Relaxed point defects in BaZnAs2O7 (P21/c)

Each is one defect in a periodic cell, named by the atoms that it adds and removes. Nearby atoms may have rearranged, and its site needn't be the most stable one. Unless it was free, the lattice is the bulk crystal's, which may come from another functional.

Zn in place of one O atom (As16Ba8O55Zn9, charge -2), loosely relaxed in r2SCAN:
88
Lattice="5.6442 -8.5562 0.0042 5.6442 8.5562 0.0042 0.0131 0 13.3703" pbc="T T T"
As 1.922 -2.686 0.14
As 7.496 -2.598 0.087
O 3.575 -2.971 0.154
O 9.135 -2.986 0.253
O 1.677 -0.957 0.435
O 7.342 -0.849 0.393
O 6.56 -3.303 1.286
O 4.755 2.802 1.285
O 4.597 -5.64 1.421
Zn 6.737 3.045 1.511
O 6.857 5.081 1.47
Zn 6.883 -5.286 1.807
O 1.932 1.343 1.945
As 1.402 -0.237 2.023
As 7.154 -0.214 2.028
O 7.683 1.38 1.968
O 5.432 8.134 2.394
O 5.56 -0.383 2.5
Ba 4.505 -2.868 2.878
Ba 4.605 5.653 2.879
O 8.248 -1.006 3.039
O 2.395 -1.026 3.141
O 2.777 3.892 3.1
O 6.369 3.261 3.629
O 5.974 -5.144 3.654
Ba 4.008 1.447 3.782
Ba 9.844 1.427 3.821
As 7.374 -4.506 4.561
O 6.659 -2.849 4.632
O 3.281 -4.54 4.789
As 7.192 4.016 4.905
O 6.676 5.616 4.869
Zn 7.587 -1.206 5.03
Zn 1.855 -1.101 5.216
O 1.42 0.945 5.232
O 7.493 0.867 5.169
O 3.835 -1.019 5.265
O 9.589 -1.457 5.378
Zn 4.442 -4.133 6.354
O 4.896 1.492 6.373
O 6.915 3.196 6.386
O 5.997 -5.256 6.489
As 6.574 1.317 6.536
As 6.332 -6.92 6.626
As 4.714 -1.556 6.664
O 6.317 -0.761 6.69
O 10.408 0.953 6.675
As 4.686 6.968 6.887
O 6.352 7.251 6.957
O 4.54 5.201 7.165
O 3.942 -0.768 8.017
O 1.703 1.433 7.967
Zn 3.716 1.234 8.075
O 7.316 1.274 8.067
O 9.494 -0.967 8.228
Zn 9.297 1.1 8.38
O 4.629 2.897 8.72
As 4.104 -4.242 8.753
As 4.214 4.526 8.758
O 4.512 -5.887 9.131
O 8.256 -3.781 9.147
O 2.655 -3.81 9.538
Ba 1.645 -1.379 9.54
Ba 7.119 -1.39 9.517
O 5.292 -3.4 9.724
O 5.276 5.265 9.855
O 3.128 0.974 10.21
O 8.642 0.849 10.395
Ba 6.863 -5.647 10.492
Ba 6.85 2.892 10.529
O 5.765 -8.135 10.829
O 5.803 0.473 10.897
As 4.206 0.247 11.285
O 3.765 -1.373 11.374
As 9.849 0.204 11.378
O 9.392 -1.407 11.508
Zn 4.723 -3.097 11.707
O 6.774 -2.804 11.949
O 4.571 3.459 11.941
Zn 4.711 5.49 11.885
O 4.706 -5.099 12.024
O 6.717 5.647 12.086
O 3.939 0.937 12.889
O 9.75 0.948 12.977
As 3.836 2.671 13.248
O 7.882 3.005 13.157
As 3.899 -5.868 13.29
O 2.203 3.056 13.274

Zn in place of one O atom (As16Ba8O55Zn9, charge -4), loosely relaxed in r2SCAN:
88
Lattice="5.6442 -8.5562 0.0042 5.6442 8.5562 0.0042 0.0131 0 13.3703" pbc="T T T"
As 7.468 -2.728 0.133
As 1.797 -2.56 0.081
O 9.119 -3.072 0.211
O 3.42 -2.967 0.186
O 1.602 -0.817 0.396
O 7.357 -0.997 0.518
O 6.454 5.227 1.204
O 4.616 -5.76 1.337
O 4.599 2.893 1.269
Zn 6.597 -5.494 1.486
O 6.707 -3.483 1.453
Zn 6.722 3.209 1.676
O 7.492 1.319 1.934
As 1.398 -0.168 2.03
O 1.914 1.432 1.966
As 7.016 -0.272 2.088
O 5.412 -0.502 2.448
O 5.449 8.189 2.486
Ba 4.36 -2.94 2.931
Ba 4.392 5.664 2.911
O 2.526 -0.939 3.001
O 8.173 3.776 3.066
O 8.049 -0.943 3.261
O 5.959 -5.268 3.528
O 5.686 3.418 3.467
Ba 9.593 1.51 3.8
Ba 4.134 1.372 3.922
O 2.955 3.777 4.201
As 7.051 4.006 4.441
O 6.641 5.748 4.392
As 7.011 -4.511 4.616
O 6.592 -2.896 4.7
Zn 1.965 -1.28 5.075
O 1.635 0.833 5.15
Zn 7.497 -1.06 5.271
O 3.902 -1.03 5.327
O 9.527 -1.407 5.438
O 7.555 1.087 5.439
Zn 3.585 -4.442 6.145
O 6.757 -5.222 6.222
As 6.592 -6.975 6.502
O 5.15 1.663 6.51
O 4.943 -7.308 6.564
As 4.659 -1.738 6.773
O 6.324 -1.162 6.789
As 6.821 1.819 6.819
O 6.403 7.213 6.849
As 4.744 6.915 6.863
O 4.547 5.165 7.137
O 7.338 3.352 7.342
O 1.825 1.405 7.928
O 4.01 -0.717 8.103
Zn 3.891 1.208 8.067
O 9.692 -0.908 8.225
O 7.411 0.958 8.186
Zn 9.408 1.134 8.348
As 4.195 -4.188 8.766
O 4.635 2.892 8.819
As 4.281 4.528 8.767
O 4.642 -5.872 9.073
O 8.342 -3.735 9.181
Ba 1.745 -1.381 9.497
Ba 7.134 -1.37 9.462
O 5.512 -3.442 9.678
O 5.402 5.274 9.783
O 3.007 -3.759 10.01
O 3.148 0.985 10.246
O 8.743 0.869 10.402
Ba 6.929 2.887 10.399
Ba 6.911 -5.642 10.451
O 5.842 -8.176 10.87
O 5.846 0.494 10.897
As 4.25 0.265 11.294
O 3.802 -1.346 11.414
As 9.909 0.152 11.366
Zn 4.508 -3.208 11.501
O 9.42 -1.453 11.46
O 4.572 3.47 11.871
Zn 4.759 5.474 11.871
O 6.722 5.841 11.943
O 4.714 -5.168 12.027
O 6.669 -2.887 12.048
O 4.003 0.961 12.892
O 9.727 0.866 12.973
O 2.15 2.997 13.111
As 9.481 2.611 13.237
As 3.816 2.7 13.189
O 7.839 2.955 13.157

Zn in place of one O atom (As16Ba8O55Zn9, charge +3, atomic moments summing to 0.8 μB), loosely relaxed in r2SCAN:
88
Lattice="5.6442 -8.5562 0.0042 5.6442 8.5562 0.0042 0.0131 0 13.3703" pbc="T T T"
As 7.436 5.795 0.129
O 3.458 -3.001 0.216
O 9.12 -2.965 0.179
As 7.464 -2.669 0.184
O 1.577 -1.025 0.397
O 7.233 -0.951 0.469
O 4.615 -5.619 1.339
O 4.601 2.809 1.415
O 6.673 5.022 1.421
Zn 6.628 -5.573 1.538
O 6.74 -3.507 1.455
Zn 6.613 2.975 1.516
As 1.321 -0.356 2.005
O 1.84 1.239 1.968
O 7.532 1.318 2.041
As 7.032 -0.287 2.102
O 5.379 7.952 2.433
O 5.45 -0.537 2.55
Ba 4.355 5.519 2.795
Ba 4.397 -2.997 2.868
O 2.335 -1.148 3.123
O 8.125 -1.082 3.12
O 6.038 -5.339 3.546
O 5.974 3.307 3.576
Ba 9.76 1.21 3.826
Ba 3.991 1.299 3.78
O 8.714 3.594 4.219
O 3.034 3.773 4.299
As 7.066 -4.543 4.617
O 6.542 -2.948 4.699
As 7.136 3.802 4.66
Zn 7.501 -1.333 5.106
Zn 1.809 -1.145 5.063
O 6.895 5.404 5.218
O 3.79 -1.189 5.344
O 7.353 0.647 5.265
O 1.598 0.861 5.313
O 9.558 -1.317 5.399
O 6.722 -5.155 6.252
O 6.795 3.098 6.273
O 4.931 0.982 6.53
As 6.566 -6.874 6.629
As 6.59 1.353 6.591
O 4.905 -7.157 6.706
As 4.497 -1.197 6.873
As 4.644 7.02 6.886
O 6.351 7.191 6.924
O 6.138 -1.499 7.021
O 4.248 5.29 7.158
Zn 7.346 5.275 7.16
O 3.687 -2.919 7.317
O 7.321 1.117 8.076
O 1.686 1.596 8.127
As 4.678 -4.153 8.156
O 9.654 -0.765 8.235
O 3.678 -0.56 8.205
Zn 9.335 1.294 8.307
Zn 3.675 1.381 8.376
O 4.83 2.9 8.529
O 9.097 3.309 8.584
As 4.718 4.557 8.677
O 6.351 5.061 8.871
O 5.461 -3.471 9.497
Ba 7.37 -1.374 9.624
Ba 1.571 -1.094 9.847
O 3.696 5.032 9.92
O 8.906 1.018 10.28
O 3.262 1.102 10.398
Ba 7.061 2.894 10.577
Ba 7.112 -5.41 10.693
O 5.939 -7.726 10.948
O 5.96 0.492 10.892
O 3.914 -1.376 11.3
O 9.8 -1.285 11.343
As 4.383 0.253 11.349
As 10.035 0.37 11.364
O 4.563 -5.034 11.919
Zn 4.621 5.43 11.91
Zn 4.697 -3.03 11.994
O 4.699 3.389 12.037
O 6.7 5.585 11.985
O 6.707 -2.895 12.053
O 4.135 0.849 12.989
O 9.68 0.993 12.958
As 9.48 2.728 13.248
O 2.241 2.934 13.237
O 7.819 3.009 13.208
As 3.888 2.579 13.284

Zn in place of one O atom (As16Ba8O55Zn9, charge -1, atomic moments summing to 0.8 μB), loosely relaxed in r2SCAN:
88
Lattice="5.6442 -8.5562 0.0042 5.6442 8.5562 0.0042 0.0131 0 13.3703" pbc="T T T"
As 1.923 -2.662 0.135
As 7.511 -2.665 0.125
O 3.575 -2.973 0.15
O 9.157 -3.019 0.275
O 1.694 -0.929 0.441
O 7.33 -0.92 0.418
O 4.726 2.838 1.317
O 4.581 -5.677 1.381
O 6.63 -3.385 1.37
Zn 6.726 3.05 1.521
O 6.872 5.101 1.47
Zn 6.663 -5.415 1.63
As 7.132 -0.256 2.035
As 1.392 -0.212 2.024
O 7.643 1.342 1.954
O 1.919 1.377 1.967
O 5.423 8.156 2.39
O 5.539 -0.441 2.498
Ba 4.419 -2.856 2.825
Ba 4.632 5.669 2.878
O 2.382 -0.997 3.144
O 8.213 -1.035 3.077
O 5.95 -5.151 3.54
O 2.928 3.858 3.476
O 6.447 3.282 3.619
Ba 4.067 1.397 3.793
Ba 9.766 1.399 3.814
As 7.211 -4.493 4.53
O 6.599 -2.864 4.678
O 3.324 -4.518 4.815
As 7.234 4.037 4.917
O 6.693 5.629 4.901
Zn 7.575 -1.191 5.062
Zn 1.856 -1.076 5.213
O 7.459 0.877 5.163
O 1.46 0.993 5.214
O 3.831 -1.011 5.263
O 9.573 -1.47 5.368
O 6.178 -5.151 6.341
Zn 4.494 -4.093 6.379
O 4.895 1.503 6.391
O 6.923 3.208 6.387
As 6.574 1.351 6.544
As 6.367 -6.877 6.596
O 10.386 1.19 6.611
As 4.705 -1.543 6.666
O 6.315 -0.775 6.683
As 4.675 6.926 6.872
O 6.31 7.346 6.922
O 4.565 5.179 7.165
O 3.94 -0.753 8.017
O 1.699 1.479 7.958
Zn 3.725 1.238 8.101
O 7.327 1.275 8.065
O 9.485 -0.933 8.17
Zn 9.317 1.116 8.357
O 4.642 2.892 8.739
As 4.149 -4.263 8.75
As 4.219 4.516 8.774
O 4.576 -5.901 9.124
O 8.254 -3.788 9.12
O 2.659 -3.841 9.455
Ba 1.661 -1.395 9.535
Ba 7.125 -1.39 9.529
O 5.292 -3.398 9.75
O 5.277 5.273 9.855
O 3.131 0.974 10.218
O 8.661 0.841 10.367
Ba 6.871 -5.657 10.52
Ba 6.864 2.887 10.517
O 5.779 -8.162 10.848
O 5.807 0.469 10.898
As 4.211 0.248 11.295
O 3.764 -1.37 11.39
As 9.852 0.18 11.36
O 9.377 -1.427 11.498
Zn 4.72 -3.099 11.717
Zn 4.719 5.49 11.894
O 4.666 -5.118 12.003
O 6.77 -2.876 11.999
O 4.574 3.462 11.95
O 6.724 5.671 12.08
O 3.965 0.944 12.906
O 9.712 0.919 12.963
O 7.849 2.991 13.166
As 3.842 2.675 13.259
As 9.503 2.652 13.256
O 2.197 3.039 13.259

Zn in place of one O atom (As16Ba8O55Zn9, charge -3, atomic moments summing to 0.6 μB), loosely relaxed in r2SCAN:
88
Lattice="5.6442 -8.5562 0.0042 5.6442 8.5562 0.0042 0.0131 0 13.3703" pbc="T T T"
As 7.485 -2.716 0.125
As 1.802 -2.574 0.079
O 9.136 -3.064 0.21
O 3.431 -2.968 0.171
O 1.606 -0.83 0.386
O 7.37 -0.983 0.503
O 6.491 5.208 1.229
O 4.629 -5.76 1.332
O 4.629 2.884 1.301
O 6.727 -3.47 1.448
Zn 6.598 -5.482 1.481
Zn 6.768 3.202 1.681
O 7.545 1.337 1.939
As 1.399 -0.169 2.013
O 1.894 1.438 1.968
As 7.047 -0.251 2.073
O 5.438 -0.446 2.43
O 5.454 8.164 2.476
Ba 4.408 -2.874 2.838
Ba 4.402 5.649 2.901
O 2.537 -0.918 2.991
O 8.266 3.815 3.066
O 8.063 -0.944 3.248
O 5.925 -5.233 3.541
O 5.794 3.404 3.556
Ba 9.634 1.469 3.783
Ba 4.127 1.391 3.91
O 2.943 3.794 4.212
As 7.165 4.1 4.414
O 6.66 5.79 4.366
As 6.997 -4.489 4.615
O 6.563 -2.875 4.694
Zn 1.944 -1.204 5.052
O 1.599 0.875 5.145
Zn 7.493 -1.073 5.254
O 3.897 -1.022 5.277
O 9.52 -1.41 5.433
O 7.552 1.09 5.426
O 6.692 -5.18 6.22
Zn 3.241 -4.399 6.413
As 6.562 -6.936 6.505
O 5.124 1.606 6.518
O 4.905 -7.244 6.556
As 4.638 -1.735 6.715
O 6.298 -1.15 6.773
As 6.788 1.739 6.817
O 6.398 7.221 6.831
As 4.743 6.901 6.853
O 4.562 5.153 7.129
O 7.271 3.318 7.294
O 1.804 1.428 7.92
O 3.955 -0.77 8.052
Zn 3.856 1.173 8.084
O 9.697 -0.918 8.218
O 7.418 0.948 8.193
Zn 9.425 1.104 8.37
As 4.185 -4.232 8.807
O 4.638 2.868 8.801
As 4.28 4.505 8.757
O 4.664 -5.894 9.082
O 8.341 -3.756 9.164
Ba 1.723 -1.392 9.513
Ba 7.147 -1.391 9.473
O 5.492 -3.443 9.658
O 5.396 5.25 9.78
O 2.994 -3.79 10.016
O 3.162 0.969 10.233
O 8.745 0.865 10.4
Ba 6.936 -5.653 10.479
Ba 6.905 2.868 10.452
O 5.843 -8.179 10.862
O 5.849 0.47 10.898
As 4.254 0.252 11.3
O 3.794 -1.356 11.405
As 9.913 0.147 11.364
Zn 4.511 -3.204 11.541
O 9.42 -1.458 11.452
O 4.595 3.459 11.899
Zn 4.756 5.468 11.865
O 6.72 5.814 11.948
O 4.726 -5.167 12.021
O 6.677 -2.889 12.044
O 4.01 0.954 12.9
O 9.738 0.864 12.97
O 2.178 3.004 13.136
As 9.496 2.607 13.233
As 3.839 2.692 13.217
O 7.854 2.957 13.158

Zn in place of one As atom (As15Ba8O56Zn9, charge -3), loosely relaxed in r2SCAN:
88
Lattice="5.6442 -8.5562 0.0042 5.6442 8.5562 0.0042 0.0131 0 13.3703" pbc="T T T"
O 3.74 4.948 0.046
Zn 7.476 -2.884 0.146
O 3.525 -2.974 0.218
As 1.864 -2.699 0.176
O 1.598 -0.972 0.474
O 7.486 -0.911 0.531
O 4.612 -5.596 1.274
O 4.584 2.849 1.313
Zn 6.699 -5.481 1.515
Zn 6.555 2.98 1.534
O 6.734 5.058 1.451
O 7.035 -3.648 1.867
As 7.109 -0.286 2.034
As 1.346 -0.322 2.098
O 1.761 1.303 2.063
O 7.512 1.376 2.123
O 5.515 -0.528 2.529
O 5.407 7.948 2.527
Ba 4.14 5.51 2.655
Ba 4.609 -3.009 2.796
O 2.471 -1.07 3.121
O 8.128 -0.963 3.243
O 5.903 3.288 3.566
Ba 4.052 1.279 3.728
O 5.896 -5.39 3.759
Ba 9.663 1.297 3.816
O 8.594 3.818 4.119
O 3.006 3.698 4.282
As 7.01 4.055 4.576
As 7.052 -4.589 4.673
O 6.526 5.654 4.721
O 6.602 -2.978 4.841
Zn 1.893 -1.272 5.147
Zn 7.513 -1.234 5.164
O 1.724 0.768 5.233
O 3.92 -1.344 5.337
O 7.364 0.832 5.275
O 9.531 -1.336 5.432
O 6.819 3.364 6.201
O 6.865 -5.271 6.31
O 4.963 -7.303 6.507
As 6.625 -6.996 6.54
O 4.945 1.308 6.505
As 6.598 1.644 6.541
As 4.692 -1.582 6.822
O 6.344 -1.272 6.912
As 4.705 6.986 6.875
O 6.365 7.278 6.913
O 4.413 -3.322 7.04
O 4.495 5.251 7.142
O 1.765 1.33 8.009
O 7.407 1.457 8.01
O 3.898 -0.803 8.096
O 9.602 -0.809 8.202
Zn 9.404 1.215 8.229
Zn 3.793 1.262 8.264
O 4.625 -5.611 8.633
O 4.795 2.965 8.621
As 4.145 -3.997 8.657
As 4.28 4.557 8.746
O 2.537 -3.763 9.023
O 8.327 -3.796 9.156
Ba 1.658 -1.258 9.599
O 5.192 -3.187 9.679
Ba 7.235 -1.4 9.783
O 5.34 5.364 9.787
O 3.149 1.085 10.207
O 8.818 0.966 10.269
Ba 6.95 2.95 10.514
Ba 6.834 -5.451 10.588
O 5.793 0.567 10.759
O 5.849 -7.987 10.853
As 9.93 0.274 11.346
O 3.748 -1.213 11.427
As 4.229 0.422 11.357
O 9.521 -1.342 11.522
O 4.615 3.369 11.691
O 4.39 -5.03 11.83
O 6.644 -2.972 11.839
Zn 4.78 5.462 11.812
Zn 4.769 -2.859 11.884
O 6.806 5.653 12.034
O 9.714 1.01 12.928
O 4.058 1.136 12.895
O 2.099 2.871 13.105
As 9.432 2.742 13.201
O 7.76 2.971 13.211
As 3.791 3.079 13.177

Zn in place of one As atom (As15Ba8O56Zn9, charge -2, atomic moments summing to 0.9 μB), loosely relaxed in r2SCAN:
88
Lattice="5.6442 -8.5562 0.0042 5.6442 8.5562 0.0042 0.0131 0 13.3703" pbc="T T T"
Zn 7.45 -2.87 0.147
O 3.649 4.956 0.057
O 3.526 -2.974 0.207
As 1.863 -2.699 0.174
O 1.611 -0.971 0.478
O 7.439 -0.959 0.531
O 4.626 -5.581 1.276
O 4.576 2.875 1.317
Zn 6.679 -5.529 1.522
Zn 6.558 2.98 1.529
O 6.739 5.058 1.454
O 7.076 -3.653 1.816
As 7.101 -0.299 2.044
As 1.367 -0.327 2.102
O 1.802 1.293 2.066
O 7.52 1.354 2.073
O 5.509 -0.54 2.53
O 5.424 7.964 2.531
Ba 4.228 5.529 2.708
Ba 4.538 -2.993 2.832
O 2.48 -1.081 3.131
O 8.131 -0.977 3.233
O 5.93 3.271 3.56
O 5.943 -5.351 3.661
Ba 4.063 1.278 3.756
Ba 9.667 1.304 3.818
O 8.61 3.809 4.137
O 3.016 3.715 4.272
As 7.023 4.041 4.587
As 7.062 -4.579 4.66
O 6.531 5.64 4.709
O 6.6 -2.97 4.801
Zn 1.888 -1.274 5.155
Zn 7.519 -1.237 5.17
O 1.716 0.771 5.224
O 3.915 -1.361 5.349
O 7.36 0.826 5.265
O 9.535 -1.347 5.421
O 6.818 3.354 6.208
O 6.832 -5.269 6.276
O 4.955 -7.298 6.501
As 6.617 -6.999 6.532
O 4.948 1.301 6.506
As 6.601 1.631 6.54
As 4.693 -1.586 6.832
O 6.348 -1.28 6.906
As 4.703 6.985 6.871
O 6.363 7.281 6.904
O 4.432 -3.324 7.069
O 4.493 5.252 7.146
O 1.766 1.349 7.999
O 7.409 1.438 8.01
O 3.912 -0.802 8.111
O 9.599 -0.804 8.192
Zn 9.411 1.224 8.227
Zn 3.796 1.263 8.251
O 4.645 -5.61 8.646
O 4.78 2.969 8.633
As 4.159 -4 8.68
As 4.272 4.564 8.751
O 2.555 -3.763 9.058
O 8.318 -3.784 9.166
Ba 1.652 -1.268 9.59
O 5.209 -3.195 9.713
Ba 7.234 -1.362 9.709
O 5.327 5.366 9.8
O 3.155 1.089 10.205
O 8.819 0.976 10.269
Ba 6.842 -5.502 10.544
Ba 6.934 2.954 10.512
O 5.797 0.563 10.788
O 5.845 -8.01 10.854
As 9.923 0.275 11.347
O 3.741 -1.212 11.437
As 4.226 0.418 11.356
O 9.489 -1.337 11.534
O 4.6 3.412 11.733
O 4.442 -5.004 11.845
Zn 4.741 -2.872 11.841
Zn 4.748 5.475 11.818
O 6.649 -2.944 11.865
O 6.776 5.657 12.047
O 9.716 1.023 12.926
O 4.042 1.146 12.894
O 2.068 2.867 13.112
As 9.45 2.755 13.198
As 3.765 3.038 13.19
O 7.781 2.993 13.21

As in place of one O atom (As17Ba8O55Zn8, charge +1), loosely relaxed in r2SCAN:
88
Lattice="5.6442 -8.5562 0.0042 5.6442 8.5562 0.0042 0.0131 0 13.3703" pbc="T T T"
O 3.522 -2.989 0.175
As 1.865 -2.686 0.163
As 7.533 -2.692 0.195
O 9.183 -3.031 0.251
O 1.673 -0.952 0.474
O 7.327 -0.959 0.487
O 4.565 -5.671 1.339
O 4.591 2.84 1.311
Zn 6.567 -5.517 1.484
O 6.776 -3.472 1.5
Zn 6.598 3.034 1.522
O 6.774 5.085 1.477
O 7.539 1.349 1.987
O 1.847 1.36 1.991
As 1.373 -0.25 2.06
As 7.051 -0.257 2.075
O 5.454 -0.472 2.487
O 5.423 8.052 2.466
Ba 4.37 -2.9 2.753
Ba 4.419 5.614 2.88
O 2.428 -0.981 3.168
O 8.119 -1.005 3.16
O 5.985 -5.236 3.544
O 5.949 3.291 3.554
Ba 4.041 1.341 3.826
Ba 9.691 1.352 3.764
O 8.613 3.84 4.128
O 2.997 3.827 4.42
As 7.027 -4.43 4.582
As 7.028 4.05 4.609
O 6.518 -2.834 4.677
O 6.557 5.658 4.763
Zn 1.869 -1.182 5.142
Zn 7.552 -1.134 5.145
O 7.396 0.905 5.21
O 1.586 1.016 5.19
O 3.873 -1.226 5.332
O 9.548 -1.365 5.387
O 6.874 3.378 6.231
O 6.449 -4.974 6.276
As 4.625 -4.121 6.462
O 4.975 1.358 6.47
As 6.635 1.644 6.53
O 4.83 -7.106 6.569
As 6.502 -6.954 6.584
As 4.773 -1.598 6.745
O 6.413 -1.142 6.818
As 4.707 6.99 6.849
O 6.334 7.497 6.832
O 4.645 5.262 7.165
O 7.403 1.427 8.015
O 1.804 1.545 7.953
O 3.998 -0.865 8.079
O 9.583 -0.832 8.169
Zn 3.844 1.221 8.172
Zn 9.365 1.16 8.362
O 4.754 2.939 8.663
As 4.336 -4.268 8.844
As 4.274 4.545 8.752
O 4.748 -5.897 9.09
O 2.727 -3.878 9.119
O 8.302 -3.793 9.091
Ba 1.664 -1.404 9.56
Ba 7.23 -1.37 9.59
O 5.367 -3.37 9.851
O 5.314 5.296 9.854
O 3.208 0.952 10.148
O 8.723 0.906 10.335
Ba 6.884 2.933 10.534
Ba 6.977 -5.654 10.597
O 5.817 -8.139 10.859
O 5.856 0.494 10.894
As 4.261 0.238 11.273
As 9.881 0.203 11.348
O 3.804 -1.378 11.365
O 9.389 -1.4 11.472
Zn 4.739 -3.067 11.856
O 4.522 3.453 11.907
Zn 4.715 5.499 11.88
O 4.582 -5.101 11.957
O 6.749 -2.91 12.095
O 6.728 5.655 12.069
O 3.935 0.931 12.862
O 9.693 0.93 12.949
As 3.796 2.659 13.214
As 9.445 2.655 13.228
O 2.144 2.999 13.206
O 7.791 2.978 13.186

As in place of one O atom (As17Ba8O55Zn8, charge +3), loosely relaxed in r2SCAN:
88
Lattice="5.6442 -8.5562 0.0042 5.6442 8.5562 0.0042 0.0131 0 13.3703" pbc="T T T"
O 3.548 -3.06 0.19
O 9.189 -3.01 0.179
As 1.897 -2.742 0.155
As 7.531 -2.699 0.158
O 1.673 -1.006 0.428
O 7.332 -0.958 0.435
O 4.605 -5.647 1.318
O 4.566 2.93 1.313
Zn 6.581 3.013 1.432
Zn 6.632 -5.548 1.502
O 6.839 -3.476 1.494
O 6.765 5.049 1.455
As 1.414 -0.346 2.029
As 7.035 -0.294 2.03
O 1.872 1.267 1.995
O 7.464 1.335 2.003
O 5.456 -0.569 2.467
O 5.495 7.926 2.525
Ba 4.483 -3.018 2.819
Ba 4.361 5.534 2.764
O 2.484 -1.151 3.087
O 8.13 -1.034 3.101
O 6.056 -5.303 3.526
O 5.984 3.338 3.522
Ba 9.719 1.303 3.576
Ba 4.105 1.334 3.713
O 8.713 3.696 4.204
O 3.058 3.772 4.301
As 7.092 -4.541 4.619
As 7.134 3.736 4.648
O 6.602 -2.946 4.804
Zn 2.076 -1.195 5.002
Zn 7.506 -1.231 5.042
O 1.872 0.776 5.211
O 7.349 0.823 5.198
O 6.744 5.419 5.201
O 3.97 -1.436 5.355
O 9.543 -1.224 5.383
O 6.711 -5.284 6.207
O 6.784 3.155 6.251
O 5.118 -7.542 6.374
O 4.833 1.293 6.494
As 1.152 1.586 6.491
As 6.508 1.246 6.61
As 10.358 -0.691 6.724
O 6.32 -0.947 6.833
As 4.707 -1.573 6.87
O 6.334 7.217 6.861
As 6.513 5.275 7.022
O 4.752 5.113 7.132
O 4.769 -3.257 7.224
O 1.767 1.336 8.016
O 3.864 -0.83 8.141
O 7.3 1.305 8.096
O 9.638 -0.539 8.217
Zn 3.8 1.201 8.305
O 4.689 -5.58 8.557
Zn 9.236 1.443 8.572
As 4.077 -3.962 8.802
O 4.747 2.873 8.763
As 4.273 4.482 8.756
O 8.319 -3.745 8.999
Ba 7.226 -1.371 9.635
Ba 1.614 -1.228 9.82
O 5.372 5.279 9.779
O 5.253 -3.307 9.888
O 3.155 1.015 10.287
O 8.702 1.027 10.439
Ba 6.857 -5.538 10.476
Ba 6.83 2.921 10.638
O 5.779 -7.962 10.846
O 5.83 0.506 10.896
O 9.478 -1.361 11.381
As 4.25 0.277 11.357
As 9.884 0.267 11.393
O 3.763 -1.329 11.466
O 4.533 -5.124 11.893
Zn 4.726 -3.047 11.852
O 4.525 3.479 11.904
Zn 4.738 5.514 11.876
O 6.767 5.606 12.043
O 6.742 -2.918 12.065
O 9.705 0.921 13.01
O 4.018 0.973 12.953
As 3.778 2.7 13.21
As 9.467 2.672 13.221
O 2.122 2.992 13.179
O 7.804 2.956 13.184

As in place of one O atom (As17Ba8O55Zn8, charge +5), loosely relaxed in r2SCAN:
88
Lattice="5.6442 -8.5562 0.0042 5.6442 8.5562 0.0042 0.0131 0 13.3703" pbc="T T T"
O 9.192 -3.004 0.179
As 1.834 -2.731 0.236
As 7.539 -2.689 0.18
O 3.495 -2.972 0.369
O 1.602 -0.99 0.444
O 7.293 -0.968 0.462
O 4.606 -5.622 1.328
O 4.592 2.881 1.347
Zn 6.604 2.981 1.449
Zn 6.601 -5.541 1.469
O 6.815 -3.496 1.487
O 6.695 5.03 1.502
As 1.282 -0.331 2.032
O 7.5 1.32 2.01
As 7.015 -0.293 2.065
O 1.736 1.282 2.057
O 5.433 -0.529 2.51
O 5.356 7.895 2.463
Ba 4.315 5.497 2.814
Ba 4.417 -2.955 2.909
O 2.326 -1.127 3.126
O 8.097 -1.057 3.134
O 6.031 -5.278 3.588
Ba 9.719 1.285 3.61
O 5.959 3.312 3.554
Ba 4.013 1.348 3.7
O 8.708 3.652 4.3
As 7.011 -4.476 4.669
O 2.981 3.748 4.696
As 7.113 3.714 4.668
O 6.538 -2.892 4.826
Zn 1.939 -1.052 5.02
Zn 7.525 -1.202 5.07
O 3.88 -1.083 5.242
O 6.771 5.385 5.242
O 7.383 0.826 5.251
O 1.655 0.971 5.265
O 9.58 -1.257 5.391
O 6.664 3.129 6.273
O 6.219 -5.22 6.397
O 4.867 1.072 6.554
As 6.543 1.332 6.626
As 6.638 -6.955 6.658
O 4.334 -3.086 6.657
As 4.661 -1.255 6.726
O 10.654 0.915 6.691
O 6.346 -1.123 6.844
As 10.356 -0.902 6.812
O 6.429 7.23 6.858
As 6.644 5.301 7.055
O 4.862 5.247 7.197
As 4.963 -4.284 7.684
O 3.8 -5.445 7.901
O 3.827 -0.833 8.128
O 7.263 1.22 8.132
O 1.761 1.487 8.116
O 9.612 -0.786 8.294
Zn 3.821 1.23 8.394
Zn 9.213 1.264 8.456
O 4.853 2.888 8.657
As 4.371 4.493 8.794
O 8.414 -3.782 9.039
O 5.746 -3.729 9.01
Ba 7.231 -1.406 9.641
O 5.468 5.249 9.839
Ba 1.706 -1.268 9.926
O 3.269 0.969 10.334
O 8.858 1.103 10.354
Ba 6.942 2.954 10.619
Ba 7.025 -5.536 10.682
O 5.877 -7.938 10.82
O 5.972 0.544 10.943
O 4.022 -1.408 11.365
O 9.537 -1.324 11.376
As 4.403 0.247 11.383
As 9.972 0.295 11.351
O 4.567 -4.983 11.93
O 4.551 3.446 11.919
Zn 4.764 5.515 11.906
O 6.731 -2.93 12.078
O 6.795 5.601 12.086
Zn 4.754 -2.998 12.237
O 9.767 0.992 12.946
O 4.083 0.905 12.975
As 3.839 2.645 13.233
As 9.49 2.715 13.218
O 2.182 2.929 13.228
O 7.831 2.998 13.192
